Relaxed structures: Pnma BaCl2(001) on Fm-3m Li2S(111)

3 cells of BaCl2(001) on 8 of Li2S(111), with [100] along [10-1]; the film is strained by +2.3% and −1.8% in the plane and +0.1% along its normal. The learned potential PET-MAD placed the film on the substrate, for up to three pairs of terminations. DFT then relaxed up to 6 Å on each side of the interface, with the rest of the substrate held and the rest of the film rigid, and the same atoms of each slab alone.

The interface (24 Ba, 48 Cl, 96 Li and 48 S atoms), relaxed in r2SCAN+rVV10:
216
Lattice="8.0042 0 0 0 13.8636 0 0 0 50.4" pbc="T T F"
Li 0.004 0.002 6.74
Li 4.006 0.002 6.74
Li 2.005 3.468 6.74
Li 6.007 3.468 6.74
Li 0.004 6.934 6.74
Li 4.006 6.934 6.74
Li 2.005 10.399 6.74
Li 6.007 10.399 6.74
S 2.005 1.157 7.4
S 6.007 1.157 7.4
S 0.004 4.623 7.4
S 4.006 4.623 7.4
S 2.005 8.089 7.4
S 6.007 8.089 7.4
S 0.004 11.555 7.4
S 4.006 11.555 7.4
Li 0.004 2.313 8.245
Li 4.006 2.313 8.245
Li 2.005 5.779 8.245
Li 6.007 5.779 8.245
Li 0.004 9.245 8.245
Li 4.006 9.245 8.245
Li 2.005 12.711 8.245
Li 6.007 12.711 8.245
Li 2.002 1.155 9.857
Li 6.004 1.155 9.857
Li 0.001 4.621 9.857
Li 4.003 4.621 9.857
Li 2.002 8.086 9.857
Li 6.004 8.086 9.857
Li 0.001 11.553 9.857
Li 4.003 11.553 9.857
S 0.001 2.311 10.684
S 4.003 2.311 10.684
S 2.002 5.777 10.684
S 6.004 5.777 10.684
S 0.001 9.242 10.684
S 4.003 9.242 10.684
S 2.002 12.708 10.684
S 6.004 12.708 10.684
Li 0 0 11.485
Li 4.002 0 11.485
Li 2.001 3.466 11.485
Li 6.003 3.466 11.485
Li 0 6.932 11.485
Li 4.002 6.932 11.485
Li 2.001 10.398 11.485
Li 6.003 10.398 11.485
Li 0 2.311 13.118
Li 4.002 2.311 13.118
Li 2.001 5.777 13.118
Li 6.003 5.777 13.118
Li 0 9.242 13.118
Li 4.002 9.242 13.118
Li 2.001 12.708 13.118
Li 6.003 12.708 13.118
S 0 0 13.935
S 4.002 0 13.935
S 2.001 3.466 13.935
S 6.003 3.466 13.935
S 0 6.932 13.935
S 4.002 6.932 13.935
S 2.001 10.398 13.935
S 6.003 10.398 13.935
Li 2.001 1.155 14.752
Li 6.003 1.155 14.752
Li 0 4.621 14.752
Li 4.002 4.621 14.752
Li 2.001 8.087 14.752
Li 6.003 8.087 14.752
Li 0 11.553 14.752
Li 4.002 11.553 14.752
Li 0 0 16.386
Li 4.002 0 16.386
Li 2.001 3.466 16.386
Li 6.003 3.466 16.386
Li 0 6.932 16.386
Li 4.002 6.932 16.386
Li 2.001 10.398 16.386
Li 6.003 10.398 16.386
S 2.001 1.155 17.203
S 6.003 1.155 17.203
S 0 4.621 17.203
S 4.002 4.621 17.203
S 2.001 8.087 17.203
S 6.003 8.087 17.203
S 0 11.553 17.203
S 4.002 11.553 17.203
Li 0 2.311 18.02
Li 4.002 2.311 18.02
Li 2.001 5.777 18.02
Li 6.003 5.777 18.02
Li 0 9.242 18.02
Li 4.002 9.242 18.02
Li 2.001 12.708 18.02
Li 6.003 12.708 18.02
Li 2.001 1.155 19.654
Li 6.003 1.155 19.654
Li 0 4.621 19.654
Li 4.002 4.621 19.654
Li 2.001 8.087 19.654
Li 6.003 8.087 19.654
Li 0 11.553 19.654
Li 4.002 11.553 19.654
S 2.006 5.786 20.442
S 1.998 12.726 20.444
S 4.012 2.323 20.484
S 7.985 2.301 20.489
S 6.006 5.769 20.51
S 4.036 9.225 20.49
S 7.989 9.25 20.467
S 5.984 12.697 20.469
Li 2.032 10.433 21.229
Li 4.002 0.019 21.304
Li 6.004 3.444 21.332
Li 1.987 3.48 21.271
Li 0.022 6.918 21.25
Li 3.99 6.903 21.294
Li 6.006 10.432 21.299
Li 7.968 13.83 21.302
Li 0.061 2.303 22.95
Li 2.044 5.835 22.881
Li 0.201 9.267 22.869
Li 3.902 9.314 22.946
Li 5.912 12.602 22.933
Li 2 12.747 22.879
Li 3.895 2.346 22.954
Li 5.98 5.627 22.999
Li 6 8.104 23.126
S 7.994 7.039 23.648
S 2.056 10.427 23.605
S 1.958 3.49 23.657
S 7.922 13.732 23.742
S 3.984 0.035 23.761
S 4.073 6.919 23.759
S 5.962 10.359 23.867
S 6.024 3.47 23.957
Li 5.987 1.143 24.093
Li 0.137 11.378 24.431
Li 0.184 4.789 24.511
Li 1.893 1.177 24.766
Li 3.754 4.574 24.76
Li 2.127 8.166 24.787
Li 3.68 11.681 24.765
Ba 6.309 8.134 26.464
Cl 0.366 10.457 26.647
Cl 0.381 5.688 26.706
Cl 0.455 1.313 26.771
Ba 6.44 12.739 26.906
Cl 3.099 8.172 27.013
Cl 3.263 12.637 27.041
Cl 3.315 3.585 27.079
Ba 6.369 3.52 27.187
Cl 5.456 10.336 28.546
Cl 5.411 1.094 28.639
Cl 5.426 6.028 28.582
Ba 2.388 5.886 29.049
Ba 2.394 10.402 29.045
Ba 2.409 1.183 29.076
Cl 0.143 8.129 29.563
Cl 0.12 12.759 29.603
Cl 0.119 3.503 29.743
Cl 4.166 3.506 30.983
Cl 4.147 12.735 31.04
Cl 4.137 8.139 31.081
Ba 6.409 1.197 31.513
Ba 6.409 5.818 31.513
Ba 6.409 10.439 31.513
Cl 1.53 1.199 31.985
Cl 1.53 5.82 31.985
Cl 1.53 10.441 31.985
Cl 7.294 3.498 33.31
Cl 7.294 8.12 33.31
Cl 7.294 12.741 33.31
Ba 2.419 3.498 33.777
Ba 2.419 8.12 33.777
Ba 2.419 12.741 33.777
Cl 4.666 1.184 34.244
Cl 4.666 5.805 34.244
Cl 4.666 10.426 34.244
Cl 0.665 1.181 35.763
Cl 0.665 5.803 35.763
Cl 0.665 10.424 35.763
Ba 6.421 3.496 36.23
Ba 6.421 8.118 36.23
Ba 6.421 12.739 36.23
Cl 3.294 3.493 36.697
Cl 3.294 8.114 36.697
Cl 3.294 12.735 36.697
Cl 5.533 1.196 38.022
Cl 5.533 5.817 38.022
Cl 5.533 10.438 38.022
Ba 2.406 1.192 38.492
Ba 2.406 5.813 38.492
Ba 2.406 10.435 38.492
Cl 0.153 3.501 38.968
Cl 0.153 8.123 38.968
Cl 0.153 12.744 38.968
Cl 4.149 3.501 40.44
Cl 4.149 8.123 40.44
Cl 4.149 12.744 40.44
Ba 6.376 1.188 41.072
Ba 6.376 5.809 41.072
Ba 6.376 10.431 41.072
Cl 1.447 1.193 41.358
Cl 1.447 5.814 41.358
Cl 1.447 10.435 41.358
Cl 7.328 3.501 42.942
Cl 7.328 8.122 42.942
Cl 7.328 12.743 42.942
Ba 2.443 3.502 43.001
Ba 2.443 8.123 43.001
Ba 2.443 12.745 43.001
Cl 4.274 1.192 43.656
Cl 4.274 5.813 43.656
Cl 4.274 10.434 43.656

The strained slab of Pnma BaCl2(001) alone (24 Ba and 48 Cl atoms), relaxed in r2SCAN+rVV10:
72
Lattice="8.0042 0 0 0 13.8636 0 0 0 30.72" pbc="T T F"
Cl 0.259 1.189 6.703
Cl 0.259 5.811 6.703
Cl 0.259 10.432 6.703
Cl 3.304 3.501 7.417
Ba 6.429 3.5 7.36
Cl 3.304 8.122 7.417
Ba 6.429 8.121 7.36
Cl 3.304 12.743 7.417
Ba 6.429 12.742 7.36
Cl 5.445 1.19 9.009
Cl 5.445 5.811 9.009
Cl 5.445 10.432 9.009
Ba 2.37 1.189 9.292
Ba 2.37 5.81 9.292
Ba 2.37 10.431 9.292
Cl 0.135 3.501 9.918
Cl 0.135 8.123 9.918
Cl 0.135 12.744 9.918
Cl 4.147 3.502 11.4
Cl 4.147 8.123 11.4
Cl 4.147 12.744 11.4
Ba 6.399 1.194 11.873
Ba 6.399 5.815 11.873
Ba 6.399 10.437 11.873
Cl 1.52 1.196 12.346
Cl 1.52 5.817 12.346
Cl 1.52 10.438 12.346
Cl 7.284 3.495 13.67
Cl 7.284 8.117 13.67
Cl 7.284 12.738 13.67
Ba 2.409 3.496 14.138
Ba 2.409 8.117 14.138
Ba 2.409 12.738 14.138
Cl 4.656 1.181 14.605
Cl 4.656 5.802 14.605
Cl 4.656 10.423 14.605
Cl 0.655 1.178 16.124
Cl 0.655 5.8 16.124
Cl 0.655 10.421 16.124
Ba 6.412 3.494 16.59
Ba 6.412 8.115 16.59
Ba 6.412 12.736 16.59
Cl 3.284 3.49 17.058
Cl 3.284 8.111 17.058
Cl 3.284 12.732 17.058
Cl 5.523 1.193 18.382
Cl 5.523 5.814 18.382
Cl 5.523 10.435 18.382
Ba 2.397 1.189 18.852
Ba 2.397 5.81 18.852
Ba 2.397 10.432 18.852
Cl 0.144 3.498 19.329
Cl 0.144 8.12 19.329
Cl 0.144 12.741 19.329
Cl 4.139 3.498 20.801
Cl 4.139 8.12 20.801
Cl 4.139 12.741 20.801
Ba 6.367 1.185 21.433
Ba 6.367 5.807 21.433
Ba 6.367 10.428 21.433
Cl 1.437 1.19 21.719
Cl 1.437 5.811 21.719
Cl 1.437 10.432 21.719
Cl 7.318 3.498 23.303
Cl 7.318 8.119 23.303
Cl 7.318 12.74 23.303
Ba 2.433 3.499 23.362
Ba 2.433 8.12 23.362
Ba 2.433 12.742 23.362
Cl 4.264 1.189 24.017
Cl 4.264 5.81 24.017
Cl 4.264 10.431 24.017
